Relaxed structures: P6/mmm YB2(10-11) on P-4m2 AlInAs2(112) [zincblende (110)]

6 cells of YB2(10-11) on 2 of AlInAs2(112), with [1-210] along [20-1]; the film is strained by +2.8% and −0.3% in the plane and −0.3% along its normal. The learned potential PET-MAD placed the film on the substrate, for up to three pairs of terminations. DFT then relaxed up to 6 Å on each side of the interface, with the rest of the substrate held and the rest of the film rigid, and the same atoms of each slab alone.

The interface (22 Al, 44 As, 72 B, 22 In and 36 Y atoms), relaxed in r2SCAN+rVV10:
196
Lattice="5.8546 8.3105 0 -5.8546 8.3105 0 0 0 50.4" pbc="T T F"
As -1.545 10.134 7.696
As 4.309 10.134 7.696
As -1.749 6.201 7.871
As 4.106 6.201 7.871
In -0.421 4.046 8.458
Al -0.433 8.14 8.503
Al 5.421 8.14 8.503
In -0.421 12.356 8.458
Al -2.927 6.101 10.027
Al 2.928 6.101 10.027
As -4.395 8.08 10.021
As 1.459 8.08 10.021
In -2.907 10.237 9.974
In 2.947 10.237 9.974
As 1.482 4.103 10.214
As 1.482 12.414 10.214
As -1.48 6.022 12.062
As -1.48 14.332 12.062
Al -0.013 4.028 12.192
In -0.025 8.201 12.197
As -1.504 10.363 12.23
As 4.35 10.363 12.23
Al -0.013 12.339 12.192
In -0.025 16.512 12.197
As 1.464 3.958 14.156
In -2.927 6.125 14.245
In 2.927 6.125 14.245
Al -2.927 10.28 14.245
Al 2.927 10.28 14.245
As 1.464 12.268 14.156
As -4.391 8.292 14.334
As 1.464 8.292 14.334
As -1.464 10.206 16.234
As 4.391 10.206 16.234
In 0 4.063 16.323
Al 0 8.218 16.323
In 0 12.373 16.323
Al 0 16.529 16.323
As -1.464 6.23 16.412
As -1.464 14.541 16.412
As -4.391 8.144 18.311
As 1.464 8.144 18.311
Al -2.927 6.156 18.4
Al 2.927 6.156 18.4
In -2.927 10.311 18.4
In 2.927 10.311 18.4
As 1.464 4.168 18.489
As 1.464 12.478 18.489
As -1.464 6.081 20.389
As -1.464 14.392 20.389
Al 0 4.093 20.478
In 0 8.249 20.478
Al 0 12.404 20.478
In 0 16.559 20.478
As -1.464 2.106 20.567
As -1.464 10.416 20.567
As 1.464 4.019 22.466
As 1.464 12.33 22.466
In -2.927 6.187 22.556
In 2.927 6.187 22.556
As -4.391 8.354 22.645
As 1.464 8.354 22.645
Al -2.927 10.342 22.556
Al 2.927 10.342 22.556
As -1.361 6.239 24.617
Al -0.003 8.312 24.639
Al 5.761 8.294 24.561
As -1.48 10.274 24.574
As 4.329 10.291 24.619
As -1.373 14.536 24.615
In 0.068 4.052 24.666
In 0.101 12.36 24.736
Al -2.962 6.185 26.432
As -4.416 8.153 26.447
Al 2.976 6.282 26.512
As 1.563 8.284 26.563
In -2.997 10.318 26.715
As 1.553 4.298 26.815
In 3.099 10.446 26.987
As 1.399 12.505 27.087
As -1.721 6.191 28.474
As 4.23 6.314 28.547
Al 0.057 4.654 28.808
In -4.955 7.204 28.783
In 0.396 7.958 28.859
As -0.961 2.373 29.041
As -1.667 9.998 28.968
Al -0.613 12.375 28.963
B 0.329 5.457 30.949
B -2.529 9.937 30.946
Y 2.078 12.807 30.913
B -1.705 2.874 30.957
Y 2.978 5.803 31.012
B -4.604 7.09 31.028
Y 4.899 8.543 31.016
Y 1.123 2.962 31.079
Y -1.858 7.225 31.059
B 2.17 8.479 31.053
B -0.599 12.652 31.091
Y 0.158 10.051 31.165
B -1.096 4.544 31.631
B 0.825 7.416 31.622
B -4.047 8.753 31.627
B 2.765 10.145 31.614
B -2.043 11.592 31.682
B -0.13 14.294 31.707
B -2.048 5.245 33.027
B -4.971 9.421 33.032
B -0.107 8.015 33.063
B 1.873 10.832 33.078
B -3.004 12.212 33.075
B -1.069 14.954 33.075
Y -1.285 2.618 33.449
Y 0.669 5.417 33.438
Y -2.246 9.575 33.44
Y -4.185 6.798 33.46
Y 2.624 8.181 33.462
Y -0.281 12.35 33.522
B 1.409 2.827 33.831
B 3.349 5.598 33.848
B -1.527 6.98 33.822
B 5.3 8.363 33.82
B 0.419 9.761 33.843
B 2.385 12.517 33.815
B 0.489 3.467 35.339
B -2.436 7.626 35.344
B 4.393 9.014 35.341
B -0.491 10.385 35.347
B 1.485 13.17 35.347
B 2.444 6.237 35.351
Y -1.694 5.025 35.727
Y 0.258 7.795 35.727
Y -4.621 9.181 35.727
Y 2.209 10.566 35.727
Y -2.67 11.951 35.727
Y -0.718 14.721 35.727
B -0.953 2.423 36.116
B 0.998 5.193 36.116
B -3.88 6.578 36.116
B 2.95 7.963 36.116
B -1.929 9.348 36.116
B 0.023 12.118 36.116
B -1.862 3.066 37.626
B 0.09 5.837 37.626
B -4.789 7.222 37.626
B 2.041 8.607 37.626
B -2.838 9.992 37.626
B -0.886 12.762 37.626
Y 0.829 3.234 38.015
Y 2.781 6.005 38.015
Y -2.098 7.389 38.015
Y 4.732 8.775 38.015
Y -0.146 10.16 38.015
Y 1.805 12.93 38.015
B -1.364 4.793 38.395
B 0.588 7.563 38.395
B -4.291 8.948 38.395
B 2.539 10.333 38.395
B -2.34 11.718 38.395
B -0.388 14.488 38.395
B 0.66 1.276 39.951
B 2.612 4.046 39.951
B -2.267 5.431 39.951
B 4.563 6.816 39.951
B -0.315 8.201 39.951
B 1.636 10.972 39.951
Y -1.541 2.84 40.247
Y 0.411 5.611 40.247
Y -4.468 6.996 40.247
Y 2.362 8.381 40.247
Y -2.517 9.766 40.247
Y -0.565 12.536 40.247
B 1.182 2.987 40.696
B 3.134 5.757 40.696
B -1.745 7.142 40.696
B 5.085 8.527 40.696
B 0.207 9.912 40.696
B 2.158 12.682 40.696
B 0.19 3.686 42.199
B 2.141 6.457 42.199
B -2.737 7.842 42.199
B 4.093 9.227 42.199
B -0.786 10.612 42.199
B 1.166 13.382 42.199
B -1.244 2.631 42.689
Y -1.994 5.237 42.713
B 0.707 5.401 42.689
B -4.172 6.786 42.689
Y -0.043 8.007 42.713
B 2.659 8.171 42.689
Y -4.922 9.392 42.713
B -2.22 9.556 42.689
Y 1.908 10.777 42.713
Y -2.97 12.162 42.713
B -0.269 12.326 42.689
Y -1.019 14.932 42.713

The strained slab of P6/mmm YB2(10-11) alone (72 B and 36 Y atoms), relaxed in r2SCAN+rVV10:
108
Lattice="5.8546 8.3105 0 -5.8546 8.3105 0 0 0 25.6" pbc="T T F"
B -1.62 2.895 7.009
Y 1.088 3.06 6.986
B 0.332 5.665 7.009
Y 3.04 5.83 6.985
B -4.547 7.05 7.009
Y -1.839 7.215 6.986
B 2.284 8.435 7.009
Y 4.991 8.6 6.985
B -2.595 9.82 7.008
Y 0.112 9.985 6.986
B -0.644 12.59 7.009
Y 2.064 12.755 6.986
B -1.085 4.602 7.506
B 0.867 7.373 7.506
B -4.012 8.758 7.506
B 2.818 10.143 7.506
B -2.061 11.527 7.506
B -0.109 14.298 7.506
B -2.064 5.295 8.987
B -0.113 8.065 8.987
B -4.992 9.45 8.988
B 1.839 10.836 8.988
B -3.04 12.221 8.988
B -1.088 14.991 8.987
Y -1.272 2.653 9.426
Y 0.68 5.423 9.426
Y -4.199 6.809 9.426
Y 2.631 8.194 9.426
Y -2.248 9.579 9.425
Y -0.296 12.349 9.425
B 1.395 2.837 9.744
B 3.346 5.607 9.745
B -1.533 6.992 9.745
B 5.298 8.377 9.745
B 0.419 9.762 9.744
B 2.371 12.533 9.745
B 0.494 3.477 11.279
B 2.445 6.247 11.279
B -2.433 7.632 11.279
B 4.397 9.017 11.279
B -0.482 10.402 11.279
B 1.47 13.172 11.279
Y -1.691 5.027 11.658
Y 0.26 7.798 11.658
Y -4.619 9.183 11.658
Y 2.212 10.568 11.658
Y -2.667 11.953 11.658
Y -0.716 14.723 11.658
B -0.951 2.425 12.047
B 1.001 5.195 12.047
B -3.878 6.58 12.047
B 2.953 7.965 12.047
B -1.926 9.351 12.047
B 0.025 12.121 12.047
B -1.859 3.069 13.557
B 0.092 5.839 13.557
B -4.787 7.224 13.557
B 2.044 8.609 13.557
B -2.835 9.994 13.557
B -0.884 12.764 13.557
Y 0.832 3.237 13.946
Y 2.784 6.007 13.946
Y -2.095 7.392 13.946
Y 4.735 8.777 13.946
Y -0.144 10.162 13.946
Y 1.808 12.932 13.946
B -1.361 4.795 14.326
B 0.59 7.565 14.326
B -4.288 8.95 14.326
B 2.542 10.335 14.326
B -2.337 11.721 14.326
B -0.385 14.491 14.326
B 0.663 1.278 15.882
B 2.615 4.048 15.882
B -2.264 5.434 15.882
B 4.566 6.819 15.882
B -0.313 8.204 15.882
B 1.639 10.974 15.882
Y -1.538 2.843 16.178
Y 0.413 5.613 16.178
Y -4.465 6.998 16.178
Y 2.365 8.383 16.178
Y -2.514 9.768 16.178
Y -0.562 12.538 16.178
B 1.185 2.989 16.627
B 3.136 5.759 16.627
B -1.742 7.144 16.627
B 5.088 8.529 16.627
B 0.209 9.914 16.627
B 2.161 12.684 16.627
B 0.192 3.689 18.13
B 2.144 6.459 18.13
B -2.735 7.844 18.13
B 4.096 9.229 18.13
B -0.783 10.614 18.13
B 1.168 13.384 18.13
B -1.242 2.633 18.62
Y -1.992 5.239 18.644
B 0.71 5.403 18.62
B -4.169 6.788 18.62
Y -0.04 8.009 18.644
B 2.661 8.173 18.62
Y -4.919 9.394 18.644
B -2.218 9.558 18.62
Y 1.911 10.779 18.644
Y -2.968 12.165 18.644
B -0.266 12.328 18.62
Y -1.016 14.935 18.644
